Relaxed surfaces of Ba10MnCa4Mo5O30 (I4/m)

Miller indices refer to the conventional cell with roughly a = 13.2 Å, c = 8.4 Å. A slab's termination, or an adsorbate's site, needn't be the most stable one. Unless it was free, the lattice is the bulk crystal's, which may come from another functional.

A (110) slab (20 Ba, 8 Ca, 2 Mn, 10 Mo and 60 O atoms), relaxed in r2SCAN+U with the first 42 atoms held:
100
Lattice="10.2241 0 0 3.3471 15.2955 0 0 0 25.8207" pbc="T T F"
O 5.848 7.226 10.083
O 12.633 14.874 10.083
O 1.47 0.661 10.667
O 8.256 8.309 10.667
Ba 6.83 0.81 10.781
Ba 5.139 4.571 10.781
O 10.352 4.654 10.844
Ba 3.392 8.458 10.781
Ba 11.925 12.219 10.781
O 6.914 12.302 10.844
O 2.57 5.753 11.463
O 9.356 13.4 11.463
Mo 0 0 11.695
O 9.425 1.776 11.695
Mn 8.505 3.824 11.695
O 7.584 5.871 11.695
Mo 6.786 7.648 11.695
O 5.987 9.424 11.695
Mn 5.066 11.472 11.695
O 4.146 13.519 11.695
O 4.215 1.895 11.927
O 11.001 9.543 11.927
O 6.657 2.993 12.546
O 3.219 10.641 12.546
Ba 1.646 3.076 12.609
Ba 10.179 6.837 12.609
Ba 8.432 10.724 12.609
Ba 6.741 14.485 12.609
O 5.316 6.987 12.723
O 12.101 14.635 12.723
O 0.938 0.422 13.307
O 7.723 8.069 13.307
O 5.93 0.565 13.554
Mo 5.124 2.304 13.553
O 4.358 4.061 13.554
Ca 3.392 6.122 13.565
O 2.492 8.213 13.554
Mo 11.909 9.951 13.553
O 11.144 11.709 13.554
Ca 10.178 13.77 13.565
O 9.281 4.173 13.72
O 5.843 11.821 13.72
O 6.575 2.956 6.327
O 3.165 10.616 6.327
Mo 6.739 3.03 8.025
Ca 5.015 6.852 7.998
Mo 3.305 10.679 8.028
Ca 11.801 14.499 7.998
O 7.921 1.51 8.097
O 6.387 4.922 8.097
O 4.479 9.151 8.106
O 2.943 12.571 8.105
O 10.916 4.908 8.311
O 7.478 12.556 8.311
O 5.315 2.389 8.925
O 3.258 6.059 8.902
O 12.1 10.037 8.919
O 10.042 13.71 8.902
Ba 10.203 2.509 9.171
Ba 8.648 5.966 9.171
Ba 6.767 10.156 9.17
Ba 5.211 13.616 9.17
O 7.866 3.537 9.664
Mo 1.755 5.386 9.724
O 4.433 11.186 9.658
Mo 8.541 13.034 9.724
Ca 3.449 1.551 9.858
O 2.438 3.575 9.91
O 11.079 7.099 9.909
Ca 10.236 9.199 9.857
O 9.224 11.223 9.909
O 7.639 14.747 9.909
Ba 8.465 1.718 14.441
Ba 6.903 5.192 14.44
O 1.479 5.261 14.408
Ba 5.027 9.366 14.44
Ba 3.464 12.84 14.44
O 8.265 12.91 14.409
O 3.614 1.625 14.588
O 10.399 9.273 14.587
O 5.972 2.685 15.189
O 2.534 10.333 15.188
Ca 1.752 0.788 15.312
Ca 8.537 8.436 15.312
O 0.789 2.799 15.403
O 9.403 6.381 15.403
O 7.574 10.447 15.403
O 5.964 14.028 15.403
Mo 10.155 4.566 15.584
Mo 6.715 12.214 15.584
O 10.807 14.053 15.749
O 4.021 6.404 15.75
Ba 3.332 4.05 16.109
Ba 1.803 7.452 16.108
Ba 10.115 11.699 16.108
Ba 8.589 15.099 16.109
O 8.648 3.889 16.247
O 5.208 11.535 16.247
O 11.208 5.039 16.991
O 7.767 12.687 16.992

A (110) slab (20 Ba, 8 Ca, 2 Mn, 10 Mo and 60 O atoms), relaxed in r2SCAN+U with the first 30 atoms held:
100
Lattice="10.2241 0 0 3.3471 15.2955 0 0 0 25.8207" pbc="T T F"
O 6.575 2.956 6.328
O 3.165 10.616 6.328
Mo 6.739 3.03 8.026
Ca 5.015 6.852 7.999
Mo 3.305 10.679 8.029
Ca 11.801 14.499 7.999
O 7.921 1.51 8.099
O 6.387 4.922 8.098
O 4.479 9.151 8.107
O 2.943 12.571 8.106
O 10.916 4.908 8.313
O 7.478 12.556 8.313
O 5.315 2.389 8.926
O 3.258 6.059 8.903
O 12.1 10.037 8.92
O 10.042 13.71 8.903
Ba 10.203 2.509 9.172
Ba 8.648 5.966 9.172
Ba 6.767 10.156 9.171
Ba 5.211 13.616 9.171
O 7.866 3.537 9.665
Mo 1.755 5.386 9.725
O 4.433 11.186 9.66
Mo 8.541 13.034 9.725
Ca 3.449 1.551 9.859
O 2.438 3.575 9.911
O 11.079 7.099 9.91
Ca 10.236 9.199 9.858
O 9.224 11.223 9.91
O 7.639 14.747 9.91
O 6.052 7.314 9.909
O 12.835 14.967 9.909
O 1.545 0.694 10.728
O 8.331 8.343 10.727
Ba 6.856 0.784 10.759
Ba 5.136 4.608 10.759
Ba 3.417 8.429 10.758
Ba 11.92 12.256 10.758
O 10.314 4.638 10.868
O 6.876 12.285 10.867
O 2.512 5.727 11.494
O 9.297 13.374 11.494
Mo 0.025 0.011 11.674
O 9.46 1.777 11.731
Mn 8.57 3.853 11.747
O 7.609 5.898 11.732
Mo 6.811 7.659 11.673
O 6.021 9.424 11.728
Mn 5.132 11.502 11.747
O 4.169 13.544 11.728
O 4.334 1.948 11.874
O 11.121 9.595 11.874
O 5.23 6.948 12.386
O 12.016 14.594 12.386
O 6.751 3.036 12.632
Ba 1.638 3.24 12.612
Ba 10.296 6.723 12.612
O 3.312 10.684 12.63
Ba 8.424 10.887 12.612
Ba 6.858 14.372 12.612
O 0.736 0.33 13.449
O 7.521 7.981 13.448
O 5.987 0.592 13.521
O 4.415 4.084 13.522
Ca 3.478 6.16 13.505
O 2.55 8.24 13.522
O 11.199 11.731 13.521
Ca 10.263 13.808 13.504
Mo 5.184 2.33 13.555
Mo 11.97 9.978 13.554
O 9.376 4.214 13.683
O 5.936 11.862 13.683
Ba 8.537 1.742 14.432
Ba 6.969 5.23 14.432
O 1.578 5.307 14.428
Ba 5.099 9.389 14.43
Ba 3.531 12.877 14.431
O 8.364 12.956 14.427
O 3.65 1.639 14.543
O 10.438 9.287 14.544
O 5.97 2.683 15.231
O 2.534 10.334 15.23
Ca 1.801 0.809 15.286
Ca 8.587 8.457 15.285
O 0.869 2.854 15.397
O 9.496 6.403 15.396
O 7.657 10.503 15.396
O 6.057 14.049 15.396
Mo 10.234 4.601 15.607
Mo 6.796 12.249 15.608
O 4.166 6.468 15.658
O 10.951 14.118 15.658
Ba 3.431 4.093 16.066
Ba 1.901 7.497 16.065
Ba 10.217 11.74 16.064
Ba 8.688 15.146 16.065
O 8.711 3.916 16.224
O 5.274 11.562 16.224
O 11.279 5.072 17.008
O 7.841 12.719 17.009

A (110) slab (20 Ba, 8 Ca, 2 Mn, 10 Mo and 60 O atoms), relaxed in r2SCAN+U with the first 28 atoms held:
100
Lattice="10.2241 0 0 3.3471 15.2955 0 0 0 25.8207" pbc="T T F"
O 11.208 5.039 6.328
O 7.767 12.687 6.328
O 8.648 3.889 7.073
O 5.208 11.535 7.073
Ba 3.332 4.05 7.211
Ba 1.803 7.452 7.211
Ba 10.115 11.699 7.211
Ba 8.589 15.099 7.211
O 4.021 6.404 7.57
O 10.807 14.053 7.57
Mo 10.155 4.566 7.736
Mo 6.715 12.214 7.735
O 0.789 2.799 7.916
O 9.403 6.381 7.917
O 7.574 10.447 7.916
O 5.964 14.028 7.917
Ca 1.752 0.788 8.008
Ca 8.537 8.436 8.008
O 5.972 2.685 8.131
O 2.534 10.333 8.131
O 3.614 1.625 8.732
O 10.399 9.273 8.732
Ba 8.465 1.718 8.879
Ba 6.903 5.192 8.88
O 1.479 5.261 8.911
Ba 5.027 9.366 8.88
Ba 3.464 12.84 8.879
O 8.265 12.91 8.91
O 9.289 4.177 9.623
O 5.851 11.825 9.623
O 5.91 0.556 9.777
Mo 5.123 2.304 9.755
O 4.338 4.052 9.776
Ca 3.395 6.123 9.786
O 2.472 8.204 9.777
Mo 11.909 9.951 9.755
O 11.123 11.699 9.776
Ca 10.181 13.771 9.786
O 0.673 0.302 9.859
O 7.459 7.951 9.859
O 6.676 3.002 10.712
Ba 1.571 3.214 10.712
Ba 10.233 6.689 10.713
O 3.237 10.651 10.714
Ba 8.357 10.862 10.713
Ba 6.794 14.337 10.713
O 5.159 6.917 10.911
O 11.945 14.564 10.911
O 4.272 1.921 11.439
O 11.058 9.569 11.44
O 9.383 1.742 11.58
Mn 8.488 3.817 11.571
O 7.531 5.862 11.58
Mo 6.743 7.629 11.622
O 5.945 9.39 11.582
Mn 5.05 11.465 11.571
O 4.091 13.51 11.583
Mo 13.529 15.276 11.621
O 2.42 5.685 11.793
O 9.205 13.333 11.792
O 10.221 4.596 12.453
O 6.783 12.244 12.453
O 1.486 0.669 12.561
Ba 6.775 0.717 12.553
Ba 5.032 4.591 12.553
O 8.273 8.316 12.561
Ba 3.336 8.361 12.554
Ba 11.816 12.24 12.554
Ca 3.403 1.53 13.427
O 2.356 3.561 13.396
O 11.015 7.047 13.397
O 6.003 7.295 13.408
Ca 10.189 9.178 13.427
O 9.142 11.209 13.397
O 7.574 14.695 13.396
O 12.787 14.946 13.408
Mo 1.673 5.349 13.606
Mo 8.458 12.997 13.606
O 7.792 3.503 13.663
O 4.358 11.153 13.668
Ba 10.106 2.428 14.126
Ba 8.524 5.948 14.126
Ba 6.67 10.075 14.127
Ba 5.086 13.598 14.128
O 3.221 6.043 14.329
O 10.004 13.694 14.329
O 5.216 2.346 14.463
O 12.001 9.993 14.467
O 10.844 4.875 14.998
O 7.405 12.524 14.998
O 7.823 1.448 15.191
O 6.276 4.891 15.189
O 4.381 9.091 15.184
O 2.831 12.539 15.183
Mo 6.676 3.002 15.282
Ca 4.962 6.827 15.342
Mo 3.241 10.651 15.279
Ca 11.747 14.475 15.342
O 6.634 2.984 16.991
O 3.217 10.642 16.988

A (110) slab with OH added as an adsorbate (20 Ba, 8 Ca, 1 H, 2 Mn, 10 Mo and 61 O atoms, net moment 1 μB), relaxed in r2SCAN+U with the first 28 atoms held:
102
Lattice="10.2241 0 0 3.3471 15.2955 0 0 0 25.8207" pbc="T T F"
O 11.208 5.039 6.328
O 7.767 12.687 6.328
O 8.648 3.889 7.073
O 5.208 11.535 7.073
Ba 3.332 4.05 7.211
Ba 1.803 7.452 7.211
Ba 10.115 11.699 7.211
Ba 8.589 15.099 7.211
O 4.021 6.404 7.57
O 10.807 14.053 7.57
Mo 10.155 4.566 7.736
Mo 6.715 12.214 7.735
O 0.789 2.799 7.916
O 9.403 6.381 7.917
O 7.574 10.447 7.916
O 5.964 14.028 7.917
Ca 1.752 0.788 8.008
Ca 8.537 8.436 8.008
O 5.972 2.685 8.131
O 2.534 10.333 8.131
O 3.614 1.625 8.732
O 10.399 9.273 8.732
Ba 8.465 1.718 8.879
Ba 6.903 5.192 8.88
O 1.479 5.261 8.911
Ba 5.027 9.366 8.88
Ba 3.464 12.84 8.879
O 8.265 12.91 8.91
O 9.292 4.179 9.622
Mo 11.903 9.948 9.739
O 5.79 11.793 9.687
O 0.621 0.328 9.828
O 5.904 0.55 9.766
Mo 5.124 2.305 9.755
O 4.331 4.045 9.775
Ca 3.398 6.129 9.8
O 7.483 7.911 9.845
O 2.489 8.224 9.78
O 11.151 11.705 9.773
Ca 10.191 13.772 9.805
O 3.331 10.694 10.642
O 6.681 2.997 10.709
Ba 1.568 3.211 10.716
Ba 10.223 6.679 10.722
Ba 8.342 10.839 10.731
Ba 6.775 14.354 10.722
O 5.178 6.875 10.929
O 11.906 14.59 10.978
O 4.292 1.919 11.447
O 11.108 9.602 11.441
O 5.972 9.358 11.506
Mn 5.027 11.444 11.512
O 4.083 13.547 11.5
O 9.37 1.753 11.6
Mn 8.491 3.831 11.571
O 7.543 5.848 11.602
Mo 6.755 7.627 11.628
Mo 13.539 15.286 11.62
O 2.401 5.659 11.782
O 9.117 13.306 11.76
O 6.579 12.145 12.329
O 1.502 0.692 12.508
Ba 6.821 0.789 12.537
O 10.219 4.599 12.458
O 8.3 8.314 12.537
Ba 5.018 4.596 12.557
Ba 3.354 8.458 12.591
Ba 11.979 12.185 12.573
O 4.271 11.116 13.196
O 7.563 14.66 13.348
Ca 3.411 1.515 13.431
O 2.36 3.551 13.404
O 11.021 7.057 13.401
O 6.02 7.343 13.427
Ca 10.206 9.205 13.435
O 9.116 11.232 13.35
O 12.869 14.927 13.441
Mo 1.677 5.356 13.595
Mo 8.57 13.045 13.597
O 7.796 3.498 13.674
Ba 10.131 2.438 14.129
Ba 8.53 5.96 14.132
Ba 5.079 13.453 14.147
Ba 6.557 10.146 14.163
O 3.234 6.028 14.31
O 12.079 10.06 14.32
O 10.071 13.742 14.313
O 5.223 2.319 14.496
O 7.477 12.561 14.925
O 10.848 4.88 14.99
O 7.837 1.441 15.183
O 6.257 4.886 15.171
O 4.216 9.056 15.194
Mo 6.691 3.005 15.282
Ca 4.949 6.82 15.335
O 2.75 12.454 15.251
Ca 11.806 14.502 15.347
Mo 3.142 10.597 15.514
O 5.039 11.384 16.011
H 5.043 11.717 16.912
O 6.718 3.017 16.993
O 2.517 10.314 17.061

A (110) slab with OH added as an adsorbate (20 Ba, 8 Ca, 1 H, 2 Mn, 10 Mo and 61 O atoms, net moment 1 μB), relaxed in r2SCAN+U with the first 28 atoms held:
102
Lattice="10.2241 0 0 3.3471 15.2955 0 0 0 25.8207" pbc="T T F"
O 11.208 5.039 6.328
O 7.767 12.687 6.328
O 8.648 3.889 7.073
O 5.208 11.535 7.073
Ba 3.332 4.05 7.211
Ba 1.803 7.452 7.211
Ba 10.115 11.699 7.211
Ba 8.589 15.099 7.211
O 4.021 6.404 7.57
O 10.807 14.053 7.57
Mo 10.155 4.566 7.736
Mo 6.715 12.214 7.735
O 0.789 2.799 7.916
O 9.403 6.381 7.917
O 7.574 10.447 7.916
O 5.964 14.028 7.917
Ca 1.752 0.788 8.008
Ca 8.537 8.436 8.008
O 5.972 2.685 8.131
O 2.534 10.333 8.131
O 3.614 1.625 8.732
O 10.399 9.273 8.732
Ba 8.465 1.718 8.879
Ba 6.903 5.192 8.88
O 1.479 5.261 8.911
Ba 5.027 9.366 8.88
Ba 3.464 12.84 8.879
O 8.265 12.91 8.91
O 9.293 4.181 9.621
Mo 11.902 9.948 9.738
O 5.788 11.792 9.69
O 0.616 0.325 9.823
O 5.905 0.551 9.767
Mo 5.123 2.305 9.754
O 4.329 4.045 9.775
Ca 3.398 6.129 9.799
O 7.478 7.912 9.843
O 2.49 8.225 9.779
O 11.151 11.705 9.771
Ca 10.19 13.772 9.804
O 3.331 10.695 10.646
O 6.68 3 10.706
Ba 1.569 3.211 10.715
Ba 10.222 6.679 10.723
Ba 8.343 10.84 10.732
Ba 6.777 14.354 10.724
O 5.179 6.871 10.932
O 11.903 14.592 10.981
O 4.294 1.918 11.448
O 11.108 9.601 11.441
O 5.968 9.355 11.508
Mn 5.026 11.442 11.515
O 4.079 13.548 11.503
O 9.368 1.756 11.594
Mn 8.493 3.828 11.568
O 7.544 5.848 11.599
Mo 6.756 7.627 11.627
Mo 13.54 15.286 11.62
O 2.398 5.66 11.781
O 9.113 13.306 11.758
O 6.577 12.144 12.329
O 1.505 0.695 12.5
Ba 6.829 0.796 12.534
O 10.219 4.597 12.459
O 8.302 8.314 12.532
Ba 5.03 4.596 12.554
Ba 3.355 8.453 12.594
Ba 11.975 12.185 12.573
O 4.271 11.115 13.208
O 9.12 11.233 13.348
Ca 3.411 1.516 13.43
O 2.362 3.552 13.403
O 11.023 7.057 13.401
O 6.024 7.341 13.429
Ca 10.207 9.204 13.435
O 7.562 14.658 13.352
O 12.872 14.941 13.443
Mo 1.681 5.356 13.594
Mo 8.573 13.047 13.598
O 7.788 3.495 13.669
Ba 10.129 2.441 14.125
Ba 8.533 5.957 14.128
Ba 6.559 10.145 14.163
Ba 5.082 13.459 14.158
O 3.238 6.03 14.308
O 12.084 10.051 14.32
O 10.072 13.746 14.312
O 5.222 2.324 14.491
O 7.489 12.556 14.93
O 10.853 4.881 14.991
O 7.84 1.447 15.194
O 6.265 4.888 15.182
O 4.231 9.062 15.197
O 2.735 12.459 15.218
Mo 6.686 3.004 15.286
Ca 4.955 6.821 15.335
Ca 11.808 14.507 15.346
Mo 3.152 10.61 15.495
O 5.036 11.431 16.002
H 5.11 11.569 16.948
O 6.68 3.002 16.997
O 2.545 10.338 17.052

A (110) slab with OH added as an adsorbate (20 Ba, 8 Ca, 1 H, 2 Mn, 10 Mo and 61 O atoms, net moment 1 μB), relaxed in r2SCAN+U with the first 28 atoms held:
102
Lattice="10.2241 0 0 3.3471 15.2955 0 0 0 25.8207" pbc="T T F"
O 11.208 5.039 6.328
O 7.767 12.687 6.328
O 8.648 3.889 7.073
O 5.208 11.535 7.073
Ba 3.332 4.05 7.211
Ba 1.803 7.452 7.211
Ba 10.115 11.699 7.211
Ba 8.589 15.099 7.211
O 4.021 6.404 7.57
O 10.807 14.053 7.57
Mo 10.155 4.566 7.736
Mo 6.715 12.214 7.735
O 0.789 2.799 7.916
O 9.403 6.381 7.917
O 7.574 10.447 7.916
O 5.964 14.028 7.917
Ca 1.752 0.788 8.008
Ca 8.537 8.436 8.008
O 5.972 2.685 8.131
O 2.534 10.333 8.131
O 3.614 1.625 8.732
O 10.399 9.273 8.732
Ba 8.465 1.718 8.879
Ba 6.903 5.192 8.88
O 1.479 5.261 8.911
Ba 5.027 9.366 8.88
Ba 3.464 12.84 8.879
O 8.265 12.91 8.91
O 5.853 11.827 9.634
Mo 5.111 2.299 9.729
O 9.232 4.146 9.673
O 0.664 0.263 9.832
O 5.937 0.586 9.791
O 4.366 4.064 9.776
Ca 3.402 6.138 9.818
O 2.458 8.186 9.76
Mo 11.91 9.952 9.759
O 11.121 11.692 9.778
Ca 10.197 13.768 9.799
O 7.445 7.989 9.865
O 6.768 3.062 10.631
Ba 1.548 3.195 10.718
Ba 10.235 6.732 10.718
O 3.245 10.63 10.678
Ba 8.371 10.874 10.745
Ba 6.784 14.3 10.745
O 5.143 6.933 10.983
O 11.941 14.543 10.98
O 11.047 9.539 11.43
O 9.401 1.725 11.491
O 4.345 1.979 11.453
Mn 8.466 3.809 11.492
O 7.536 5.896 11.493
Mo 6.761 7.655 11.638
O 5.963 9.381 11.624
Mn 5.057 11.47 11.607
O 4.096 13.526 11.603
Mo 13.549 15.268 11.627
O 9.17 13.348 11.743
O 2.372 5.632 11.819
O 10.032 4.518 12.296
O 1.5 0.706 12.51
Ba 6.803 0.79 12.512
Ba 5.197 4.554 12.495
O 6.802 12.25 12.515
O 8.281 8.291 12.595
Ba 3.398 8.516 12.595
Ba 11.892 12.197 12.604
O 7.715 3.485 13.184
Ca 3.399 1.528 13.418
O 2.285 3.54 13.37
O 11.03 6.995 13.397
O 9.21 11.256 13.397
O 7.584 14.733 13.375
O 6.061 7.185 13.475
Ca 10.213 9.191 13.457
O 4.272 11.106 13.507
O 12.807 15.065 13.477
Mo 1.776 5.365 13.632
Mo 8.516 13.047 13.585
Ba 10.028 2.471 14.049
Ba 8.534 5.87 14.057
O 10.066 13.826 14.246
O 12.093 10.008 14.338
Ba 6.612 10.189 14.266
Ba 5.106 13.483 14.255
O 5.261 2.409 14.366
O 3.282 5.956 14.425
O 10.832 4.851 14.922
O 7.567 12.618 15.034
O 4.291 9.01 15.207
O 12.92 12.501 15.205
Ca 4.982 6.913 15.375
Mo 3.227 10.641 15.401
Ca 11.793 14.416 15.354
O 7.847 1.781 15.574
O 6.555 4.72 15.585
Mo 6.414 2.903 15.651
O 5.075 11.48 16.071
O 2.73 10.408 17.014
H 5.085 11.487 17.03
O 5.652 2.565 17.132

A (110) slab (20 Ba, 8 Ca, 2 Mn, 10 Mo and 60 O atoms), relaxed in r2SCAN+U with the first 28 atoms held:
100
Lattice="10.2241 0 0 3.3471 15.2955 0 0 0 25.8207" pbc="T T F"
O 11.208 5.039 6.328
O 7.767 12.687 6.328
O 8.648 3.889 7.073
O 5.208 11.535 7.073
Ba 3.332 4.05 7.211
Ba 1.803 7.452 7.211
Ba 10.115 11.699 7.211
Ba 8.589 15.099 7.211
O 4.021 6.404 7.57
O 10.807 14.053 7.57
Mo 10.155 4.566 7.736
Mo 6.715 12.214 7.735
O 0.789 2.799 7.916
O 9.403 6.381 7.917
O 7.574 10.447 7.916
O 5.964 14.028 7.917
Ca 1.752 0.788 8.008
Ca 8.537 8.436 8.008
O 5.972 2.685 8.131
O 2.534 10.333 8.131
O 3.614 1.625 8.732
O 10.399 9.273 8.732
Ba 8.465 1.718 8.879
Ba 6.903 5.192 8.88
O 1.479 5.261 8.911
Ba 5.027 9.366 8.88
Ba 3.464 12.84 8.879
O 8.265 12.91 8.91
O 9.288 4.177 9.625
Mo 11.904 9.949 9.741
O 5.796 11.797 9.666
O 5.904 0.547 9.767
Mo 5.126 2.305 9.76
O 4.332 4.044 9.781
Ca 3.397 6.129 9.801
O 7.492 7.906 9.847
O 2.494 8.227 9.788
O 11.149 11.707 9.775
Ca 10.187 13.77 9.806
O 0.653 0.357 9.851
O 3.322 10.698 10.647
O 6.676 2.99 10.722
Ba 1.575 3.215 10.72
Ba 10.227 6.681 10.727
Ba 8.359 10.842 10.725
Ba 6.79 14.368 10.719
O 5.185 6.875 10.914
O 11.925 14.601 10.925
O 4.272 1.901 11.44
O 11.089 9.599 11.433
O 5.978 9.363 11.489
Mn 5.046 11.46 11.487
O 4.095 13.553 11.489
O 9.371 1.752 11.616
Mn 8.495 3.826 11.578
O 7.544 5.851 11.61
Mo 6.756 7.622 11.619
Mo 13.532 15.291 11.617
O 2.409 5.67 11.792
O 9.156 13.323 11.809
O 6.622 12.17 12.299
O 10.225 4.596 12.459
O 1.48 0.672 12.569
Ba 6.819 0.755 12.558
Ba 5.017 4.608 12.575
O 8.283 8.318 12.552
Ba 3.36 8.48 12.598
Ba 11.987 12.174 12.576
O 4.313 11.137 13.172
Ca 3.41 1.52 13.438
O 2.377 3.567 13.413
O 11.011 7.057 13.398
O 5.991 7.354 13.417
Ca 10.209 9.205 13.447
O 9.088 11.216 13.362
O 7.557 14.652 13.378
O 12.813 14.881 13.415
Mo 1.684 5.369 13.604
Mo 8.531 13.018 13.623
O 7.816 3.509 13.684
Ba 10.138 2.442 14.144
Ba 8.535 5.965 14.14
Ba 6.556 10.112 14.092
Ba 5.055 13.49 14.092
O 3.225 6.07 14.329
O 12.085 10.05 14.278
O 10.018 13.679 14.402
O 5.232 2.325 14.475
O 7.382 12.508 14.924
O 10.852 4.885 14.993
O 7.831 1.427 15.165
O 6.249 4.889 15.163
Mo 6.699 3.007 15.272
O 4.372 9.165 15.316
O 2.901 12.493 15.33
Ca 4.957 6.859 15.356
Ca 11.807 14.468 15.365
Mo 3.099 10.59 15.566
O 6.727 3.014 16.98
O 2.687 10.4 17.216

A (110) slab with O added as an adsorbate (20 Ba, 8 Ca, 2 Mn, 10 Mo and 61 O atoms), relaxed in r2SCAN+U with the first 28 atoms held:
101
Lattice="10.2241 0 0 3.3471 15.2955 0 0 0 25.8207" pbc="T T F"
O 11.208 5.039 6.328
O 7.767 12.687 6.328
O 8.648 3.889 7.073
O 5.208 11.535 7.073
Ba 3.332 4.05 7.211
Ba 1.803 7.452 7.211
Ba 10.115 11.699 7.211
Ba 8.589 15.099 7.211
O 4.021 6.404 7.57
O 10.807 14.053 7.57
Mo 10.155 4.566 7.736
Mo 6.715 12.214 7.735
O 0.789 2.799 7.916
O 9.403 6.381 7.917
O 7.574 10.447 7.916
O 5.964 14.028 7.917
Ca 1.752 0.788 8.008
Ca 8.537 8.436 8.008
O 5.972 2.685 8.131
O 2.534 10.333 8.131
O 3.614 1.625 8.732
O 10.399 9.273 8.732
Ba 8.465 1.718 8.879
Ba 6.903 5.192 8.88
O 1.479 5.261 8.911
Ba 5.027 9.366 8.88
Ba 3.464 12.84 8.879
O 8.265 12.91 8.91
O 9.297 4.169 9.616
O 5.846 11.818 9.632
Mo 5.116 2.306 9.744
O 5.915 0.555 9.775
O 4.342 4.056 9.778
Ca 3.402 6.131 9.781
O 2.465 8.208 9.787
Mo 11.915 9.947 9.765
O 11.13 11.707 9.775
Ca 10.177 13.773 9.772
O 0.697 0.249 9.87
O 7.511 8.045 9.91
O 6.674 2.998 10.688
Ba 1.566 3.238 10.71
Ba 10.229 6.7 10.721
O 3.242 10.654 10.735
Ba 8.35 10.834 10.731
Ba 6.801 14.344 10.702
O 5.204 6.958 10.807
O 11.945 14.551 10.91
O 4.262 1.91 11.418
O 11.047 9.594 11.449
O 9.401 1.732 11.533
O 7.571 5.879 11.515
Mn 8.48 3.832 11.579
Mn 5.081 11.46 11.571
Mo 13.527 15.279 11.626
Mo 6.753 7.628 11.652
O 5.916 9.381 11.699
O 4.059 13.486 11.662
O 2.468 5.7 11.8
O 9.201 13.33 11.781
O 10.239 4.611 12.443
Ba 6.775 0.788 12.488
Ba 5.083 4.577 12.499
O 6.772 12.276 12.462
Ba 11.73 12.295 12.493
O 1.479 0.656 12.572
Ba 3.379 8.274 12.599
O 8.277 8.313 12.625
Ca 3.398 1.552 13.409
O 2.341 3.541 13.372
O 5.999 7.11 13.351
O 11.065 7.052 13.406
O 9.177 11.242 13.429
O 7.545 14.717 13.38
O 12.738 15.016 13.428
Ca 10.228 9.177 13.457
O 7.736 3.458 13.556
Mo 1.706 5.341 13.618
Mo 8.446 13.015 13.598
O 4.409 11.218 13.87
Ba 10.077 2.471 14.108
Ba 8.546 5.905 14.129
Ba 5.143 13.685 14.132
O 5.28 2.383 14.286
O 3.259 5.962 14.35
Ba 6.731 10.025 14.279
O 9.967 13.781 14.313
O 12.07 9.953 14.566
O 10.866 4.877 15.003
O 7.406 12.564 14.999
O 4.385 8.9 15.119
O 12.853 12.616 15.247
Mo 3.222 10.874 15.273
O 7.914 1.594 15.431
Mo 6.595 2.942 15.381
Ca 11.663 14.607 15.353
O 6.503 4.8 15.469
Ca 5.049 6.671 15.464
O 5.494 8.711 16.09
O 5.993 2.638 16.949
O 3.649 10.727 16.912

A (110) slab with O added as an adsorbate (20 Ba, 8 Ca, 2 Mn, 10 Mo and 61 O atoms), relaxed in r2SCAN+U with the first 28 atoms held:
101
Lattice="10.2241 0 0 3.3471 15.2955 0 0 0 25.8207" pbc="T T F"
O 11.208 5.039 6.328
O 7.767 12.687 6.328
O 8.648 3.889 7.073
O 5.208 11.535 7.073
Ba 3.332 4.05 7.211
Ba 1.803 7.452 7.211
Ba 10.115 11.699 7.211
Ba 8.589 15.099 7.211
O 4.021 6.404 7.57
O 10.807 14.053 7.57
Mo 10.155 4.566 7.736
Mo 6.715 12.214 7.735
O 0.789 2.799 7.916
O 9.403 6.381 7.917
O 7.574 10.447 7.916
O 5.964 14.028 7.917
Ca 1.752 0.788 8.008
Ca 8.537 8.436 8.008
O 5.972 2.685 8.131
O 2.534 10.333 8.131
O 3.614 1.625 8.732
O 10.399 9.273 8.732
Ba 8.465 1.718 8.879
Ba 6.903 5.192 8.88
O 1.479 5.261 8.911
Ba 5.027 9.366 8.88
Ba 3.464 12.84 8.879
O 8.265 12.91 8.91
Mo 5.125 2.303 9.749
O 9.234 4.151 9.679
Mo 11.898 9.948 9.731
O 5.796 11.799 9.672
O 0.688 0.313 9.85
O 5.913 0.56 9.764
O 4.351 4.048 9.772
Ca 3.403 6.116 9.818
O 7.417 7.932 9.808
O 2.488 8.224 9.785
O 11.139 11.702 9.778
Ca 10.19 13.787 9.826
O 6.769 3.031 10.628
O 3.325 10.703 10.633
Ba 10.197 6.675 10.744
Ba 8.333 10.841 10.715
Ba 6.786 14.377 10.731
Ba 1.585 3.187 10.763
O 5.115 6.934 10.993
O 11.962 14.532 10.969
O 4.31 1.927 11.437
Mn 8.492 3.806 11.504
O 7.507 5.907 11.539
O 5.953 9.396 11.484
O 11.134 9.611 11.455
Mn 5.034 11.468 11.493
O 4.126 13.527 11.495
O 9.416 1.697 11.56
Mo 6.743 7.634 11.619
Mo 13.564 15.285 11.64
O 2.316 5.684 11.762
O 9.153 13.268 11.811
O 10.049 4.503 12.332
O 6.601 12.172 12.303
O 8.272 8.363 12.489
Ba 3.395 8.502 12.507
Ba 11.977 12.205 12.505
O 1.534 0.647 12.562
Ba 6.831 0.892 12.631
Ba 5.191 4.508 12.631
O 7.733 3.472 13.135
O 4.283 11.13 13.179
O 10.965 7.034 13.347
O 2.385 3.629 13.378
Ca 10.175 9.163 13.416
O 9.073 11.174 13.366
O 7.609 14.649 13.405
Ca 3.49 1.578 13.507
O 6.013 7.423 13.471
O 12.875 14.844 13.47
Mo 1.776 5.431 13.602
Mo 8.566 13.007 13.625
Ba 6.599 10.124 14.055
Ba 5.106 13.526 14.068
Ba 9.974 2.525 14.241
Ba 8.489 5.777 14.23
O 5.394 2.413 14.28
O 3.237 6.211 14.325
O 12.05 10.032 14.357
O 10.085 13.572 14.407
O 10.919 4.929 14.93
O 7.401 12.497 14.919
O 7.676 1.309 15.171
O 6.068 4.855 15.174
Ca 5.037 6.76 15.38
Ca 11.752 14.564 15.384
Mo 6.699 3.005 15.574
O 4.41 9.437 15.574
Mo 2.967 10.543 15.649
O 3.107 12.358 15.571
O 8.334 3.744 15.861
O 6.014 2.692 17.094
O 12.424 10.204 17.126
